Relaxed structures: Pm-3m NbO(100) on Fm-3m Au(111)

5 cells of NbO(100) on 12 of Au(111), with [011] along [10-1]; the film is strained by +1.5% and −2.3% in the plane and +0.2% along its normal. The learned potential PET-MAD placed the film on the substrate, for up to three pairs of terminations. DFT then relaxed up to 6 Å on each side of the interface, with the rest of the substrate held and the rest of the film rigid, and the same atoms of each slab alone.

The interface (60 Au, 45 Nb and 45 O atoms), relaxed in r2SCAN+rVV10:
150
Lattice="5.8147 0 0 -2.9074 15.107 0 0 0 35.84" pbc="T T F"
Au 0.002 1.676 6.569
Au 2.909 1.676 6.569
Au 1.455 4.194 6.569
Au 4.362 4.194 6.569
Au 0.002 6.712 6.569
Au 2.909 6.712 6.569
Au -1.452 9.229 6.569
Au 1.455 9.229 6.569
Au 0.002 11.747 6.569
Au 2.909 11.747 6.569
Au -1.452 14.265 6.569
Au 1.455 14.265 6.569
Au 1.454 2.514 8.996
Au 4.361 2.514 8.996
Au 0 5.032 8.996
Au 2.908 5.032 8.996
Au 1.454 7.55 8.996
Au 4.361 7.55 8.996
Au 0 10.067 8.996
Au 2.908 10.067 8.996
Au -1.453 12.585 8.996
Au 1.454 12.585 8.996
Au 0 15.103 8.996
Au 2.908 15.103 8.996
Au 1.454 0.839 11.367
Au 4.361 0.839 11.367
Au 0 3.357 11.367
Au 2.907 3.357 11.367
Au 1.454 5.875 11.367
Au 4.361 5.875 11.367
Au 0 8.393 11.367
Au 2.907 8.393 11.367
Au -1.454 10.911 11.367
Au 1.454 10.911 11.367
Au 0 13.428 11.367
Au 2.907 13.428 11.367
Au 0.014 1.643 13.737
Au 2.922 1.648 13.677
Au 1.465 4.217 13.702
Au 4.38 4.216 13.702
Au 0.014 6.737 13.656
Au 2.919 6.72 13.707
Au 0.015 11.784 13.696
Au -1.459 9.266 13.767
Au 1.494 9.262 13.767
Au 2.923 11.733 13.817
Au -1.475 14.256 13.768
Au 1.507 14.253 13.762
Au 1.516 2.563 16.037
Au 4.348 2.557 16.043
Au 0.03 5.045 16.132
Au -1.396 7.498 16.058
Au 1.431 7.505 16.076
Au 0.031 10.151 16.051
Au 0.034 15.058 16.057
Au 2.939 5.001 16.168
Au -1.436 12.607 16.192
Au 1.489 12.607 16.204
Au 0.042 0.255 16.679
Au 2.951 9.848 16.691
Nb 1.496 5.116 18.6
Nb 4.415 5.107 18.608
Nb 1.484 2.034 18.707
Nb 4.455 2.03 18.704
Nb -1.412 8.154 18.703
Nb 1.546 8.159 18.722
Nb -1.389 11.166 18.671
Nb 1.503 11.167 18.672
Nb -1.375 14.121 18.666
Nb 1.488 14.12 18.681
O 2.965 0.575 18.825
O 0.056 3.558 18.829
O 2.966 6.638 18.843
O 0.06 9.62 18.816
O 2.964 12.649 18.941
Nb 0.06 0.555 20.705
Nb 2.962 3.598 20.661
O 1.504 5.09 20.73
O 4.423 5.09 20.734
Nb 0.057 6.592 20.666
Nb 2.969 9.639 20.709
Nb 0.056 12.648 20.721
O 1.509 2.082 20.791
O 4.42 2.081 20.789
O -1.392 8.114 20.789
O 1.51 8.114 20.797
O -1.391 11.136 20.774
O 1.506 11.135 20.774
O -1.39 14.163 20.771
O 1.506 14.163 20.777
O 2.965 0.568 22.826
O 0.058 3.586 22.808
O 2.965 6.605 22.814
O 0.058 9.626 22.828
O 2.966 12.65 22.823
Nb 1.517 2.082 22.885
Nb 4.414 2.082 22.882
Nb 1.513 5.093 22.865
Nb 4.416 5.092 22.868
Nb -1.393 8.111 22.888
Nb 1.51 8.113 22.892
Nb -1.392 11.141 22.889
Nb 1.507 11.143 22.887
Nb -1.391 14.158 22.886
Nb 1.508 14.159 22.889
Nb 0.059 0.564 24.908
Nb 2.966 3.586 24.908
Nb 0.059 6.607 24.908
Nb 2.966 9.628 24.908
Nb 0.059 12.65 24.908
O 1.51 2.077 24.979
O 4.419 2.077 24.979
O 1.511 5.098 24.979
O 4.417 5.099 24.979
O -1.396 8.119 24.979
O 1.51 8.12 24.979
O -1.397 11.142 24.979
O 1.511 11.141 24.979
O -1.396 14.162 24.979
O 1.51 14.163 24.979
O 2.965 0.563 27.002
O 0.058 3.584 27.002
O 2.965 6.606 27.002
O 0.058 9.627 27.002
O 2.965 12.649 27.002
Nb 1.508 2.075 27.175
Nb 4.424 2.07 27.174
Nb 1.517 5.091 27.174
Nb 4.415 5.096 27.175
Nb -1.39 8.113 27.174
Nb 1.508 8.118 27.175
Nb -1.399 11.139 27.175
Nb 1.517 11.134 27.174
Nb -1.39 14.156 27.174
Nb 1.508 14.161 27.175
Nb 0.061 0.571 29.071
Nb 2.968 3.593 29.071
Nb 0.061 6.614 29.071
Nb 2.968 9.636 29.071
Nb 0.061 12.657 29.071
O 1.51 2.078 29.2
O 4.42 2.078 29.199
O 1.513 5.1 29.199
O 4.417 5.099 29.2
O -1.395 8.121 29.199
O 1.51 8.12 29.2
O -1.398 11.142 29.2
O 1.513 11.142 29.199
O -1.395 14.164 29.199
O 1.51 14.163 29.2

The strained slab of Pm-3m NbO(100) alone (45 Nb and 45 O atoms), relaxed in r2SCAN+rVV10:
90
Lattice="5.8147 0 0 -2.9074 15.107 0 0 0 25.6" pbc="T T F"
O 2.982 0.607 7.029
O 2.982 6.599 7.106
O 0.076 3.597 7.506
O 0.075 9.652 7.497
O 2.981 12.677 7.515
Nb 1.579 2.023 7.888
Nb 4.385 2.025 7.885
Nb 1.56 5.15 7.892
Nb 4.407 5.152 7.893
Nb -1.414 8.056 7.866
Nb 1.56 8.054 7.867
Nb -1.384 11.156 7.921
Nb 1.534 11.154 7.921
Nb -1.316 14.26 7.868
Nb 1.462 14.26 7.87
Nb 0.074 0.581 9.811
Nb 2.983 3.598 9.837
Nb 0.075 6.619 9.784
Nb 2.981 9.614 9.824
Nb 0.075 12.694 9.839
O -1.379 11.154 9.944
O 1.528 11.154 9.944
O 1.484 2.142 9.964
O 4.48 2.141 9.962
O 1.487 5.056 9.964
O 4.478 5.056 9.965
O -1.334 8.181 9.954
O 1.483 8.181 9.956
O -1.431 14.125 9.954
O 1.579 14.126 9.956
O 2.982 0.575 11.974
O 0.075 3.599 12.044
O 2.982 6.623 11.972
O 0.074 9.649 12.017
O 2.982 12.658 12.018
Nb 1.526 2.089 12.064
Nb 4.44 2.089 12.061
Nb 1.527 5.107 12.063
Nb 4.436 5.108 12.067
Nb -1.378 8.135 12.058
Nb 1.527 8.134 12.061
Nb -1.377 11.155 12.075
Nb 1.526 11.154 12.071
Nb -1.38 14.169 12.057
Nb 1.528 14.17 12.062
Nb 0.075 0.578 14.088
Nb 2.982 3.599 14.088
Nb 0.075 6.62 14.088
Nb 2.982 9.642 14.088
Nb 0.075 12.663 14.088
O 1.526 2.091 14.159
O 4.435 2.09 14.159
O 1.528 5.111 14.159
O 4.434 5.112 14.159
O -1.38 8.133 14.159
O 1.526 8.133 14.159
O -1.381 11.155 14.159
O 1.528 11.154 14.159
O -1.38 14.176 14.159
O 1.526 14.176 14.159
O 2.981 0.576 16.182
O 0.074 3.598 16.182
O 2.981 6.619 16.182
O 0.074 9.64 16.182
O 2.981 12.662 16.182
Nb 1.524 2.088 16.355
Nb 4.441 2.083 16.354
Nb 1.533 5.105 16.354
Nb 4.432 5.11 16.355
Nb -1.374 8.126 16.354
Nb 1.524 8.131 16.355
Nb 1.533 11.148 16.354
Nb -1.383 11.153 16.355
Nb -1.374 14.169 16.354
Nb 1.524 14.174 16.355
Nb 0.077 0.585 18.251
Nb 2.984 3.606 18.251
Nb 0.077 6.628 18.251
Nb 2.984 9.649 18.251
Nb 0.077 12.67 18.251
O 1.526 2.091 18.38
O 4.436 2.091 18.379
O 1.529 5.113 18.379
O 4.433 5.112 18.38
O -1.378 8.134 18.379
O 1.526 8.134 18.38
O -1.381 11.155 18.38
O 1.529 11.156 18.379
O -1.378 14.177 18.379
O 1.526 14.177 18.38
